Relaxed structures: R-3c AlF3(0001) on R-3c Al2O3(0001)

2 cells of AlF3(0001) on 2 of Al2O3(0001), with [11-20] along [1-210]; the film is strained by −1.0% and −1.0% in the plane and +0.4% along its normal. The learned potential PET-MAD placed the film on the substrate, for up to three pairs of terminations. DFT then relaxed up to 6 Å on each side of the interface, with the rest of the substrate held and the rest of the film rigid, and the same atoms of each slab alone.

The interface (50 Al, 54 F and 48 O atoms), relaxed in r2SCAN+rVV10:
152
Lattice="4.7491 0 0 0 8.2256 0 0 0 50.4" pbc="T T F"
Al 0.001 2.742 6.573
Al 2.375 6.855 6.573
O 3.249 0.062 6.765
O 0.804 1.268 6.766
O 3.071 2.781 6.765
O 0.875 4.175 6.765
O 3.178 5.381 6.766
O 0.697 6.894 6.765
Al 2.375 1.37 7.648
Al 0 5.483 7.648
Al 0 0 7.911
Al 2.375 4.112 7.911
O 1.637 0.089 8.912
O 3.853 1.371 8.913
O 1.634 2.649 8.912
O 4.012 4.202 8.912
O 1.478 5.484 8.913
O 4.009 6.762 8.912
Al 0 2.741 9.787
Al 2.375 6.854 9.787
Al 2.374 1.371 10.244
Al 0 5.484 10.244
O 0.727 1.482 11.089
O 3.295 2.742 11.089
O 0.727 4.001 11.089
O 3.102 5.595 11.089
O 0.92 6.855 11.089
O 3.102 8.114 11.089
Al 0 0 11.927
Al 2.375 4.113 11.927
Al 0 2.742 12.41
Al 2.375 6.855 12.41
O 1.454 0 13.248
O 4.022 1.26 13.248
O 1.647 2.853 13.248
O 3.829 4.113 13.248
O 1.647 5.372 13.248
O 4.022 6.966 13.248
Al 2.375 1.371 14.086
Al 0 5.484 14.086
Al 0 0 14.569
Al 2.375 4.113 14.569
O 3.102 0.111 15.407
O 0.92 1.371 15.407
O 3.102 2.631 15.407
O 0.727 4.224 15.407
O 3.295 5.484 15.407
O 0.727 6.743 15.407
Al 0 2.742 16.245
Al 2.375 6.855 16.245
Al 2.375 1.371 16.727
Al 0 5.484 16.727
O 4.022 1.482 17.565
O 1.454 2.742 17.565
O 4.022 4.001 17.565
O 1.647 5.595 17.565
O 3.829 6.855 17.565
O 1.647 8.114 17.565
Al 0.001 0.004 18.392
Al 2.37 4.109 18.412
Al 0 2.736 18.897
Al 2.376 6.86 18.868
O 0.756 1.269 19.707
O 3.092 2.839 19.732
O 0.756 6.913 19.724
O 3.296 8.216 19.713
O 0.917 4.136 19.77
O 3.077 5.387 19.78
Al 2.385 1.385 20.728
Al 4.71 5.455 20.665
Al 0.046 0.003 20.956
Al 2.394 4.067 21.046
O 1.601 0.117 21.813
O 3.879 1.267 21.85
O 4.174 6.769 21.822
O 1.625 2.712 21.935
O 4.008 4.148 21.858
O 1.634 5.449 22.169
Al 2.552 7.013 22.196
Al 4.704 2.65 22.419
Al 1.393 5.407 23.937
F 2.567 6.838 23.962
F 4.38 2.571 24.262
F 4.505 4.946 24.334
F 2.264 3.981 24.503
F 0.321 7.888 24.499
Al 3.761 3.748 25.499
F 1.358 5.913 25.646
Al 1.226 7.693 25.882
F 0.959 1.117 26.506
F 2.826 2.71 26.639
F 0.446 3.514 26.558
F 3.43 5.175 26.632
F 2.794 7.663 26.686
F 0.333 7.112 27.226
Al 1.317 2.425 27.68
Al 3.588 6.482 27.847
F 4.584 2.065 28.72
F 2.195 1.306 28.765
F 1.726 3.775 28.795
F 2.095 6.209 28.756
F 4.478 5.324 28.886
F 3.951 7.8 29.014
Al 3.579 1.04 29.886
Al 1.205 5.153 29.886
F 0.278 0.803 30.928
F 3.066 2.409 30.931
F 0.279 4.021 30.93
F 2.652 4.915 30.928
F 0.692 6.521 30.931
F 2.654 8.133 30.93
Al 3.581 3.784 31.973
Al 1.207 7.897 31.973
F 1.726 1.043 33.018
F 4.506 2.65 33.017
F 2.138 3.54 33.019
F 4.101 5.155 33.018
F 2.131 6.762 33.017
F 4.513 7.653 33.019
Al 1.205 2.411 34.06
Al 3.579 6.524 34.06
F 0.279 1.279 35.105
F 2.652 2.173 35.102
F 0.692 3.78 35.105
F 2.654 5.392 35.105
F 0.278 6.286 35.102
F 3.066 7.892 35.105
Al 3.581 1.042 36.147
Al 1.207 5.155 36.147
F 2.139 0.799 37.196
F 4.077 2.427 37.212
F 2.106 4.013 37.221
F 4.488 4.925 37.175
F 1.746 6.518 37.182
F 4.525 8.155 37.218
Al 3.557 3.812 38.243
Al 1.232 7.871 38.251
F 0.29 3.608 39.246
F 0.314 6.694 39.241
F 0.769 1.024 39.315
F 2.68 2.619 39.334
F 3.061 5.174 39.306
F 2.677 7.659 39.302
Al 1.154 2.466 40.263
Al 3.642 6.577 40.366
F 1.948 3.703 41.383
F 4.457 5.188 41.381
F 2.157 6.28 41.422
F 4.259 7.701 41.441
F 0.093 2.157 41.503
Al 1.219 5.066 42.175
F 1.248 5.028 43.803

The strained slab of R-3c AlF3(0001) alone (18 Al and 54 F atoms), relaxed in r2SCAN+rVV10:
72
Lattice="4.7491 0 0 0 8.2256 0 0 0 35.84" pbc="T T F"
F 1.194 5.276 7.151
Al 1.207 5.234 8.767
F 0.062 8.129 9.444
F 4.273 2.617 9.511
F 2.148 4.017 9.515
F 4.454 5.122 9.58
F 1.931 6.589 9.561
Al 3.634 3.731 10.575
Al 1.134 7.833 10.668
F 0.755 1.055 11.619
F 2.669 2.647 11.639
F 3.047 5.134 11.636
F 2.66 7.678 11.606
F 0.303 3.617 11.709
F 0.283 6.697 11.698
Al 1.224 2.43 12.685
Al 3.547 6.495 12.696
F 2.137 1.282 13.739
F 4.522 2.148 13.727
F 2.099 6.29 13.724
F 4.07 7.88 13.727
F 1.737 3.781 13.758
F 4.478 5.38 13.765
Al 3.573 1.035 14.786
Al 1.198 5.147 14.786
F 0.271 0.797 15.828
F 3.06 2.403 15.831
F 0.273 4.015 15.831
F 2.646 4.91 15.828
F 0.685 6.516 15.831
F 2.647 8.128 15.831
Al 3.575 3.778 16.873
Al 1.2 7.891 16.873
F 1.72 1.037 17.918
F 4.5 2.644 17.918
F 2.132 3.535 17.919
F 4.094 5.15 17.918
F 2.125 6.757 17.918
F 4.506 7.648 17.919
Al 1.198 2.406 18.96
Al 3.573 6.519 18.96
F 0.273 1.273 20.005
F 2.646 2.168 20.002
F 0.685 3.774 20.006
F 2.647 5.386 20.005
F 0.271 6.281 20.002
F 3.06 7.887 20.006
Al 3.575 1.036 21.047
Al 1.2 5.149 21.047
F 2.132 0.793 22.096
F 4.071 2.421 22.113
F 2.1 4.008 22.121
F 4.482 4.919 22.076
F 1.739 6.513 22.082
F 4.518 8.149 22.119
Al 3.551 3.806 23.144
Al 1.225 7.866 23.151
F 0.284 3.602 24.146
F 0.308 6.688 24.141
F 0.763 1.018 24.215
F 2.674 2.614 24.234
F 3.054 5.168 24.206
F 2.67 7.654 24.202
Al 1.148 2.461 25.163
Al 3.636 6.571 25.267
F 1.942 3.698 26.283
F 4.451 5.183 26.282
F 2.151 6.275 26.322
F 4.253 7.695 26.341
F 0.086 2.151 26.403
Al 1.213 5.06 27.075
F 1.242 5.022 28.704

The interface (50 Al, 54 F and 48 O atoms), relaxed in r2SCAN+rVV10:
152
Lattice="4.7491 0 0 0 8.2256 0 0 0 50.4" pbc="T T F"
Al 0.001 2.742 6.641
Al 2.375 6.855 6.641
O 3.249 0.062 6.833
O 0.804 1.268 6.833
O 3.071 2.781 6.833
O 0.875 4.175 6.833
O 3.178 5.381 6.833
O 0.697 6.894 6.833
Al 2.375 1.37 7.716
Al 0 5.483 7.716
Al 0 0 7.979
Al 2.375 4.112 7.979
O 1.637 0.089 8.98
O 3.853 1.371 8.981
O 1.634 2.649 8.979
O 4.012 4.202 8.98
O 1.478 5.484 8.981
O 4.009 6.762 8.979
Al 0 2.741 9.855
Al 2.375 6.854 9.855
Al 2.374 1.371 10.311
Al 0 5.484 10.311
O 0.727 1.482 11.157
O 3.295 2.742 11.157
O 0.727 4.001 11.157
O 3.102 5.595 11.157
O 0.92 6.855 11.157
O 3.102 8.114 11.157
Al 0 0 11.995
Al 2.375 4.113 11.995
Al 0 2.742 12.478
Al 2.375 6.855 12.478
O 1.454 0 13.316
O 4.022 1.26 13.316
O 1.647 2.853 13.316
O 3.829 4.113 13.316
O 1.647 5.372 13.316
O 4.022 6.966 13.316
Al 2.375 1.371 14.154
Al 0 5.484 14.154
Al 0 0 14.636
Al 2.375 4.113 14.636
O 3.102 0.111 15.474
O 0.92 1.371 15.474
O 3.102 2.631 15.474
O 0.727 4.224 15.474
O 3.295 5.484 15.474
O 0.727 6.743 15.474
Al 0 2.742 16.313
Al 2.375 6.855 16.313
Al 2.375 1.371 16.795
Al 0 5.484 16.795
O 4.022 1.482 17.633
O 1.454 2.742 17.633
O 4.022 4.001 17.633
O 1.647 5.595 17.633
O 3.829 6.855 17.633
O 1.647 8.114 17.633
Al 2.377 4.112 18.473
Al 0 8.224 18.48
Al 0.004 2.737 18.936
Al 2.375 6.854 18.945
O 0.745 1.272 19.815
O 3.12 2.831 19.809
O 0.898 4.109 19.811
O 3.115 5.388 19.81
O 0.736 6.944 19.817
O 3.277 8.222 19.815
Al 2.384 1.359 20.815
Al 0 5.485 20.812
Al 2.377 4.11 21.061
Al 0.007 8.217 21.081
O 1.693 2.695 21.943
O 1.575 0.086 21.984
O 3.889 1.305 21.961
O 3.938 4.218 21.963
O 1.499 5.404 21.964
O 4.053 6.815 21.983
Al 0.012 2.744 22.141
Al 2.373 6.832 22.247
F 0.204 2.952 24.161
F 2.349 6.728 24.247
F 3.165 1.01 24.879
Al 2.667 7.78 25.501
Al 0.134 3.268 25.736
F 1.646 3.654 26.487
F 3.956 4.527 26.466
F 1.54 0.384 26.61
F 2.052 6.187 26.633
F 4.033 7.635 26.657
F 4.409 2.013 26.792
Al 2.531 4.819 27.605
Al 0.176 0.546 27.712
F 3.029 3.365 28.637
F 3.482 0.813 28.741
F 1.114 1.708 28.741
F 1.095 4.945 28.682
F 3.503 5.839 28.71
F 0.728 7.443 28.752
Al 2.564 1.986 29.746
Al 0.19 6.076 29.764
F 2.051 0.605 30.805
F 4.011 2.211 30.801
F 1.638 3.106 30.804
F 4.425 4.718 30.805
F 1.637 6.324 30.801
F 4.012 7.218 30.804
Al 0.191 3.342 31.847
Al 2.566 7.455 31.847
F 3.49 0.364 32.891
F 0.71 1.971 32.892
F 3.497 3.586 32.892
F 1.116 4.477 32.891
F 3.085 6.084 32.892
F 1.123 7.699 32.892
Al 0.189 0.602 33.934
Al 2.564 4.715 33.934
F 1.637 0.84 34.976
F 4.012 1.735 34.978
F 2.051 3.347 34.979
F 4.011 4.953 34.976
F 1.638 5.847 34.978
F 4.425 7.459 34.979
Al 2.566 1.972 36.021
Al 0.191 6.084 36.021
F 3.085 0.6 37.066
F 1.123 2.215 37.067
F 3.49 3.106 37.066
F 0.71 4.713 37.066
F 3.497 6.328 37.067
F 1.116 7.218 37.066
Al 0.182 3.35 38.099
Al 2.571 7.45 38.121
F 4.404 1.986 39.137
F 1.654 0.383 39.15
F 1.612 3.593 39.154
F 4.02 4.496 39.164
F 2.059 6.074 39.209
F 4.028 7.704 39.161
Al 0.215 0.661 40.191
Al 2.573 4.641 40.224
F 1.117 1.798 41.238
F 3.049 3.274 41.197
F 0.753 7.46 41.19
F 3.562 0.783 41.264
F 3.46 5.82 41.307
F 1.162 4.922 41.395
Al 0.193 6.149 42.145
Al 2.551 1.748 42.382
F 1.91 0.43 43.19
F 3.346 2.629 43.535
F 4.708 6.247 43.74

The strained slab of R-3c AlF3(0001) alone (18 Al and 54 F atoms), relaxed in r2SCAN+rVV10:
72
Lattice="4.7491 0 0 0 8.2256 0 0 0 33.6" pbc="T T F"
F 0.204 3.321 6.996
F 2.558 6.434 7.235
F 3.112 0.794 7.583
Al 2.674 7.615 8.379
Al 0.174 3.325 8.601
F 1.681 3.63 9.397
F 3.987 4.533 9.414
F 1.578 0.35 9.453
F 4.429 1.965 9.527
F 4.056 7.61 9.525
F 2.021 6.173 9.598
Al 0.205 0.54 10.548
Al 2.55 4.798 10.526
F 3.066 3.353 11.531
F 3.509 0.833 11.58
F 1.135 1.714 11.573
F 1.108 4.917 11.592
F 3.514 5.838 11.611
F 0.735 7.447 11.626
Al 2.58 1.975 12.618
Al 0.208 6.075 12.644
F 2.067 0.598 13.681
F 4.027 2.204 13.677
F 1.654 3.099 13.68
F 4.442 4.711 13.681
F 1.653 6.317 13.677
F 4.029 7.212 13.68
Al 0.207 3.336 14.723
Al 2.582 7.449 14.723
F 3.507 0.357 15.767
F 0.727 1.964 15.768
F 3.514 3.579 15.768
F 1.132 4.47 15.767
F 3.101 6.077 15.768
F 1.139 7.692 15.768
Al 0.205 0.596 16.81
Al 2.58 4.708 16.81
F 1.653 0.833 17.852
F 4.029 1.728 17.854
F 2.067 3.34 17.855
F 4.027 4.946 17.852
F 1.654 5.841 17.854
F 4.442 7.453 17.855
Al 2.582 1.965 18.897
Al 0.207 6.078 18.897
F 3.101 0.593 19.942
F 1.139 2.208 19.943
F 3.507 3.099 19.941
F 0.727 4.706 19.942
F 3.514 6.321 19.943
F 1.132 7.212 19.941
Al 0.198 3.343 20.975
Al 2.588 7.443 20.997
F 1.67 0.377 22.026
F 4.421 1.979 22.013
F 1.628 3.586 22.029
F 4.036 4.49 22.04
F 4.044 7.698 22.037
F 2.075 6.068 22.085
Al 0.232 0.655 23.067
Al 2.589 4.635 23.1
F 3.578 0.777 24.14
F 1.133 1.792 24.114
F 3.066 3.267 24.073
F 0.77 7.453 24.066
F 3.477 5.814 24.183
F 1.178 4.916 24.27
Al 0.21 6.142 25.021
Al 2.567 1.741 25.258
F 1.926 0.423 26.066
F 3.363 2.622 26.411
F 4.725 6.24 26.616
